Relaxed surfaces of Hf3ZrO8 (P-1)

Miller indices refer to the conventional cell with roughly a = 5.2 Å, b = 5.3 Å, c = 10.4 Å, alpha = 89.9°, beta = 89.9°, gamma = 80.2°. A slab's termination, or an adsorbate's site, needn't be the most stable one. Unless it was free, the lattice is the bulk crystal's, which may come from another functional.

A (11-2) slab (24 Hf, 64 O and 8 Zr atoms), relaxed in r2SCAN:
96
Lattice="6.731 0 0 0.2702 13.0826 0 0 0 26.9463" pbc="T T F"
O 6.651 4.558 7.495
O 3.452 11.089 7.493
O 3.701 5.415 7.946
O 0.453 11.961 7.937
O 1.672 2.189 8.041
O 5.173 8.758 8.063
Zr 1.676 4.452 8.365
O 1.533 6.575 8.419
Hf 5.204 10.994 8.406
O 4.764 0.019 8.457
O 5.381 2.402 8.624
O 2.154 8.939 8.634
Hf 0.033 0.818 8.662
Hf 3.535 7.354 8.663
Hf 5.288 4.459 8.934
Zr 2.079 11.008 8.899
Hf 3.452 1.519 8.953
Hf 0.224 8.062 8.956
O 5.501 6.616 9.448
O 1.994 0.085 9.461
O 3.303 3.502 9.647
O 6.794 10.052 9.652
O 0.482 4.308 9.981
O 4.008 10.874 9.993
O 6.533 0.56 10.627
O 3.282 7.09 10.621
O 3.734 1.266 11.012
O 0.522 7.806 11.009
O 5.04 4.676 11.222
O 1.812 11.233 11.247
Hf 1.745 0.328 11.565
Zr 5.248 6.874 11.567
O 1.575 2.376 11.736
O 5.074 8.924 11.718
Hf 3.522 3.317 11.776
Hf 0.299 9.859 11.776
Hf 0.268 3.945 11.975
Hf 3.765 10.491 11.98
O 2.211 4.857 12.067
O 5.713 11.395 12.084
Zr 5.248 0.336 12.26
Hf 2.018 6.875 12.258
O 2.263 9.07 12.544
O 5.491 2.546 12.563
O 6.782 5.967 12.763
O 3.538 12.516 12.77
O 0.443 0.187 13.133
O 3.928 6.72 13.126
O 3.341 2.948 13.821
O 6.827 9.481 13.813
O 0.487 3.701 14.184
O 4.002 10.234 14.176
O 5.006 0.598 14.402
O 1.778 7.122 14.383
Hf 5.252 2.793 14.688
Zr 2.021 9.332 14.686
O 5.059 4.811 14.879
O 1.826 11.356 14.862
Hf 0.271 5.723 14.971
Hf 3.774 12.259 14.966
O 2.195 0.744 15.229
Hf 3.747 6.351 15.171
O 5.694 7.292 15.21
Hf 0.51 12.891 15.17
Zr 2.021 2.794 15.379
Hf 5.524 9.34 15.381
O 2.229 4.992 15.724
O 5.728 11.518 15.699
O 6.747 1.862 15.937
O 3.535 8.402 15.934
O 3.987 2.578 16.326
O 0.736 9.108 16.319
O 6.787 5.36 16.965
O 3.531 11.877 16.953
O 3.966 6.166 17.3
O 0.746 12.698 17.294
O 1.769 3.052 17.499
O 5.275 9.583 17.486
Hf 0.314 1.606 17.991
Hf 1.982 5.209 18.012
Hf 3.817 8.149 17.993
Zr 5.46 11.743 18.047
O 5.115 0.728 18.312
Hf 3.735 2.314 18.284
O 1.888 7.265 18.322
Hf 0.505 8.849 18.284
O 5.737 3.093 18.527
O 2.505 9.649 18.489
Hf 2.335 11.757 18.54
Zr 5.593 5.216 18.582
O 2.096 0.91 18.883
O 5.598 7.479 18.906
O 3.569 4.253 19
O 0.356 10.79 19.009
O 0.619 5.109 19.451
O 4.087 11.662 19.453

A (1-12) slab (24 Hf, 64 O and 8 Zr atoms), relaxed in r2SCAN:
96
Lattice="7.9486 0 0 0.2447 12.3709 0 0 0 25.859" pbc="T T F"
O 2.865 4.324 7.584
O 6.936 10.529 7.613
O 7.083 1.074 7.924
O 3.816 1.515 7.861
O 3.226 7.277 7.918
O 7.903 7.689 7.868
O 5.967 4.465 8.128
O 2.073 10.652 8.119
Zr 4.124 5.518 8.511
Hf 0.274 11.702 8.535
Hf 5.675 2.257 8.609
Hf 1.808 8.446 8.614
Hf 2.357 2.812 8.792
Hf 6.447 8.999 8.792
Hf 7.551 5.795 8.878
Zr 3.706 11.978 8.854
O 1.691 0.767 9.188
O 0.701 4.045 9.235
O 5.8 6.95 9.2
O 4.775 10.211 9.254
O 4.011 3.507 9.714
O 8.105 9.688 9.711
O 5.029 0.637 9.84
O 1.174 6.82 9.839
O 6.644 2.544 10.385
O 2.774 8.74 10.393
O 3.785 5.909 10.587
O 7.882 12.098 10.574
O 7.029 5.39 10.813
O 3.167 11.565 10.813
O 1.949 2.574 10.997
O 6.021 8.764 10.997
Zr 0.125 3.644 11.316
Hf 4.214 9.832 11.309
Hf 1.485 0.528 11.43
Hf 5.576 6.716 11.432
Hf 6.013 0.913 11.598
Hf 2.158 7.097 11.595
Hf 3.571 3.973 11.708
Zr 7.663 10.15 11.714
O 1.737 5.052 12.033
O 5.811 11.238 12.031
O 4.614 2.258 12.184
O 0.749 8.43 12.202
O 3.992 7.873 12.445
O 7.852 1.679 12.46
O 4.978 5.06 12.663
O 1.116 11.257 12.673
O 2.55 0.681 13.186
O 6.636 6.878 13.196
O 7.623 4.065 13.414
O 3.762 10.259 13.399
O 2.916 3.508 13.657
O 7 9.679 13.675
O 5.804 0.699 13.828
O 1.929 6.886 13.827
Zr 3.951 1.788 14.145
Hf 8.044 7.965 14.151
Hf 1.508 4.841 14.264
Hf 5.602 11.024 14.261
Hf 6.038 5.221 14.427
Hf 2.18 11.409 14.429
Hf 7.401 2.106 14.55
Zr 3.541 8.294 14.543
O 5.594 3.173 14.862
O 1.717 9.363 14.862
O 0.499 0.373 15.046
O 4.586 6.548 15.046
O 7.829 6.029 15.272
O 3.978 12.21 15.285
O 0.892 3.197 15.466
O 4.971 9.394 15.474
O 2.491 5.118 16.02
O 6.586 11.3 16.019
O 3.509 2.25 16.148
O 7.604 8.431 16.145
O 6.839 1.726 16.605
O 2.964 7.892 16.624
O 5.815 4.987 16.659
O 1.975 11.171 16.671
Hf 4.064 6.142 16.981
Zr 8.154 12.331 17.005
Hf 5.168 2.939 17.067
Hf 1.309 9.126 17.067
Hf 1.858 3.492 17.245
Hf 5.939 9.681 17.25
Hf 3.391 0.236 17.324
Zr 7.49 6.42 17.348
O 1.593 1.286 17.741
O 5.648 7.472 17.731
O 0.44 4.661 17.941
O 4.532 10.864 17.935
O 3.711 4.248 17.991
O 7.799 10.423 17.998
O 4.678 1.409 18.246
O 0.801 7.614 18.275

A (-112) slab (24 Hf, 64 O and 8 Zr atoms), relaxed in r2SCAN:
96
Lattice="7.9486 0 0 -0.2112 12.3704 0 0 0 25.8611" pbc="T T F"
O 4.925 5.647 7.585
O 0.831 11.831 7.599
O 1.982 2.3 7.866
O 5.272 2.743 7.93
O 5.875 8.495 7.861
O 1.202 8.904 7.933
O 0.053 5.507 8.128
O 3.917 11.663 8.115
Hf 2.102 10.648 8.541
Zr 3.863 1.549 8.586
Hf 6.199 4.481 8.552
Hf 7.727 7.737 8.611
Hf 0.533 0.968 8.786
Zr 4.393 7.155 8.763
Hf 1.637 4.183 8.883
Hf 5.504 10.374 8.874
O 7.82 3.035 9.191
O 2.732 5.924 9.246
O 3.752 9.227 9.209
O 6.596 12.124 9.24
O 2.185 0.277 9.716
O 6.068 6.461 9.711
O 3.196 3.161 9.848
O 7.081 9.343 9.837
O 4.82 1.25 10.391
O 0.747 7.423 10.384
O 5.807 4.079 10.579
O 1.748 10.263 10.577
O 1.11 4.607 10.819
O 4.99 10.783 10.82
O 0.109 1.198 10.993
O 3.983 7.391 11.001
Hf 6.245 0.144 11.314
Hf 2.17 6.332 11.316
Zr 7.612 3.26 11.44
Hf 3.539 9.445 11.432
Hf 4.183 2.87 11.597
Zr 0.107 9.062 11.602
Hf 5.596 6.013 11.707
Hf 1.522 12.198 11.708
O 3.759 4.928 12.024
O 7.635 11.126 12.037
O 2.773 1.535 12.192
O 6.654 7.707 12.2
O 6.016 2.097 12.463
O 1.962 8.285 12.463
O 6.985 4.913 12.679
O 2.922 11.092 12.657
O 0.727 3.107 13.204
O 4.613 9.286 13.182
O 1.687 5.915 13.398
O 5.582 12.102 13.398
O 1.087 0.294 13.669
O 4.944 6.493 13.661
O 3.963 3.073 13.824
O -0.11 9.272 13.837
Hf 2.127 2.001 14.153
Hf 6.002 8.187 14.154
Zr 3.543 5.138 14.259
Hf 7.415 11.329 14.264
Hf 0.11 4.754 14.429
Zr 3.985 10.939 14.421
Hf 5.563 1.685 14.547
Hf 1.479 7.868 14.545
O 3.751 0.631 14.868
O 7.615 6.808 14.86
O 6.608 3.416 15.042
O 2.539 9.593 15.042
O 1.901 3.936 15.284
O 5.791 10.12 15.282
O 6.989 0.579 15.47
O 2.902 6.776 15.477
O 4.517 4.857 16.024
O 0.453 11.039 16.013
O 1.676 1.552 16.145
O 5.53 7.739 16.15
O 5.001 2.075 16.621
O 0.917 8.276 16.615
O 7.846 4.972 16.652
O 3.778 11.164 16.67
Hf 6.093 3.825 16.987
Hf 2.012 10.016 16.978
Hf 3.327 0.861 17.076
Zr 7.205 7.045 17.098
Zr -0.003 0.28 17.275
Hf 1.547 3.551 17.32
Hf 3.871 6.462 17.25
Hf 5.398 9.718 17.309
O 7.681 2.537 17.747
O 3.596 8.692 17.734
O 2.447 5.295 17.928
O 6.326 11.456 17.931
O 5.723 5.704 18
O 1.667 11.899 17.995
O 2.818 2.369 18.262
O 6.673 8.552 18.276

A (111) slab (18 Hf, 48 O and 6 Zr atoms), relaxed in r2SCAN with the first 29 atoms held:
72
Lattice="6.731 0 0 3.2319 11.1096 0 0 0 26.9004" pbc="T T F"
O 5.009 3.847 11.406
O 3.271 9.482 11.417
O 8.294 7.089 11.542
Zr 8.487 11.005 11.588
Hf 5.244 10.404 11.929
O 2.209 3.198 11.977
O 0.517 0.819 12.093
O 5.492 6.446 12.135
O 7.177 9.581 12.294
Hf 3.508 7.472 12.354
Hf 6.994 7.677 13.018
O 3.325 5.568 13.078
O 5.01 8.702 13.237
O 6.754 3.22 13.279
O 5.062 0.841 13.395
Hf 5.258 4.744 13.443
Zr 2.015 4.143 13.784
O 8.939 8.06 13.83
O 2.261 0.192 13.966
O 7.231 5.667 13.955
Hf 7.009 1.208 14.207
O 3.966 3.317 14.16
Hf 3.761 1.417 14.877
O 3.305 10.417 14.924
O 1.778 2.432 15.118
O 6.771 8.067 15.128
O 5.063 5.675 15.254
Zr 5.257 9.591 15.3
Hf 8.744 8.99 15.641
O 6.733 1.398 7.155
O 6.683 10.775 7.648
O 4.846 8.644 7.856
Zr 1.774 1.038 8.046
Hf 5.228 0.716 8.333
O 3.725 2.078 8.398
O 8.651 7.823 8.534
Hf 6.661 8.868 8.665
O 3.815 10.983 9.065
O 6.492 6.763 9.159
Hf 3.528 8.982 9.278
O 8.256 10.127 9.542
O 1.537 2.306 9.629
O 3.344 4.732 9.576
Hf 8.499 6.188 9.757
O 5.497 1.65 10.216
Zr 5.195 5.604 10.183
O 7.148 4.683 10.301
O 3.743 7.109 10.295
O 5.55 9.245 10.259
Hf 3.486 2.689 10.384
O 3.295 0.728 11.164
Hf 7.008 2.831 11.155
O 5.744 1.89 15.738
O 2.265 4.98 15.776
O 7.256 10.529 15.835
O 3.968 8.215 15.991
Hf 6.977 6.163 16.203
Hf 3.834 6.285 16.708
O 8.588 7.241 16.87
O 5.025 10.788 16.92
O 3.528 1.804 16.97
Hf 2.087 3.358 17.006
O 6.927 4.284 17.124
Zr 5.481 2.834 17.51
O 5.59 6.662 17.539
O 3.84 4.247 17.719
O 8.929 10.043 17.771
Hf 7.089 11.093 17.945
O 0.819 2.079 18.03
Hf 0.593 0.131 18.396
O 5.279 1.244 18.776
O 5.598 10.948 19.312

A (11-2) slab (36 Hf, 96 O and 12 Zr atoms), relaxed in r2SCAN with the first 48 atoms held:
144
Lattice="6.731 0 0 0.2702 13.0826 0 0 0 33.2503" pbc="T T F"
O 3.324 2.906 13.811
O 6.804 9.439 13.804
O 0.499 3.705 14.187
O 4.017 10.241 14.183
O 5.008 0.579 14.398
O 1.778 7.104 14.378
Hf 5.257 2.784 14.703
Zr 2.025 9.326 14.705
O 1.831 11.36 14.848
O 5.062 4.814 14.862
Hf 0.276 5.706 14.962
Hf 3.778 12.244 14.962
Hf 3.762 6.379 15.136
Hf 0.53 12.924 15.136
O 5.707 7.271 15.236
O 2.208 0.725 15.25
Zr 2.014 2.759 15.394
Hf 5.512 9.301 15.395
O 2.26 4.981 15.72
O 5.761 11.505 15.7
O 6.753 1.844 15.915
O 3.539 8.38 15.911
O 3.965 2.646 16.294
O 0.715 9.179 16.288
O 6.824 5.323 16.963
O 3.574 11.856 16.956
O 4 6.122 17.339
O 0.786 12.658 17.336
O 5.278 9.521 17.53
O 1.777 2.996 17.55
Hf 2.026 5.201 17.855
Zr 5.525 11.743 17.857
O 5.061 0.695 18
O 1.831 7.231 18.014
Hf 0.277 1.578 18.114
Hf 3.776 8.123 18.114
Hf 3.76 2.258 18.288
Hf 0.531 8.796 18.288
O 5.708 3.142 18.402
O 2.476 9.688 18.388
Zr 5.514 5.176 18.546
Hf 2.282 11.718 18.547
O 2.26 0.84 18.852
O 5.76 7.398 18.872
O 3.522 4.261 19.067
O 0.308 10.797 19.063
O 0.734 5.063 19.446
O 4.215 11.596 19.44
O 6.65 4.558 7.497
O 3.452 11.088 7.495
O 3.701 5.414 7.946
O 0.453 11.96 7.936
O 1.67 2.189 8.039
O 5.173 8.758 8.061
Zr 1.675 4.452 8.367
O 1.533 6.576 8.418
Hf 5.203 10.994 8.409
O 4.764 0.019 8.456
O 5.382 2.402 8.62
O 2.155 8.939 8.63
Hf 0.032 0.817 8.659
Hf 3.534 7.353 8.659
Hf 3.453 1.523 8.947
Hf 5.286 4.457 8.935
Zr 2.077 11.007 8.901
Hf 0.225 8.066 8.951
O 5.502 6.616 9.443
O 1.995 0.086 9.456
O 3.304 3.501 9.646
O 6.795 10.051 9.652
O 0.481 4.313 9.984
O 4.008 10.878 9.997
O 6.533 0.554 10.625
O 3.282 7.086 10.618
O 3.734 1.264 11.008
O 0.522 7.805 11.005
O 5.038 4.675 11.224
O 1.81 11.233 11.249
Hf 1.751 0.329 11.552
Zr 5.253 6.875 11.554
O 1.571 2.376 11.72
O 5.07 8.924 11.703
Hf 3.519 3.315 11.785
Hf 0.295 9.857 11.787
Hf 0.266 3.942 11.978
Hf 3.763 10.489 11.984
O 2.213 4.859 12.076
O 5.716 11.397 12.093
Zr 5.241 0.339 12.254
Hf 2.012 6.878 12.252
O 2.264 9.069 12.549
O 5.493 2.543 12.565
O 6.779 5.97 12.758
O 3.535 12.519 12.765
O 0.45 0.2 13.13
O 3.934 6.733 13.123
O 0.087 1.219 20.12
O 3.604 7.769 20.127
O 4.003 1.983 20.485
O 0.759 8.532 20.493
O 5.274 5.433 20.701
O 2.045 11.959 20.685
Zr 2.027 1.08 20.997
Hf 5.527 7.623 20.998
O 1.823 3.105 21.157
O 5.325 9.643 21.174
Hf 3.775 4.013 21.267
Hf 0.542 10.56 21.272
Hf 0.512 4.645 21.463
O 2.469 5.578 21.547
Hf 4.02 11.187 21.465
O 5.968 12.126 21.53
Hf 5.517 1.091 21.698
Zr 2.285 7.627 21.696
O 5.729 3.269 22.001
O 2.5 9.827 22.026
O 3.534 0.155 22.242
O 0.285 6.697 22.245
O 0.736 0.865 22.626
O 4.256 7.416 22.632
O 3.531 3.624 23.253
O 0.326 10.189 23.266
O 0.744 4.451 23.598
O 4.234 11.001 23.605
O 5.273 1.334 23.795
O 2.037 7.886 23.807
Zr 5.461 3.495 24.35
Hf 0.582 6.436 24.3
Hf 2.252 10.045 24.315
Hf 4.086 12.979 24.303
Hf 0.505 0.602 24.591
O 5.384 5.563 24.62
Hf 4.005 7.149 24.591
O 2.157 12.1 24.63
O 2.504 1.4 24.795
Hf 2.335 3.508 24.842
O 6.005 7.926 24.832
Zr 5.864 10.05 24.884
O 2.365 5.744 25.189
O 5.868 12.313 25.212
O 0.355 2.542 25.314
O 3.837 9.088 25.305
O 4.086 3.414 25.755
O 0.888 9.943 25.753
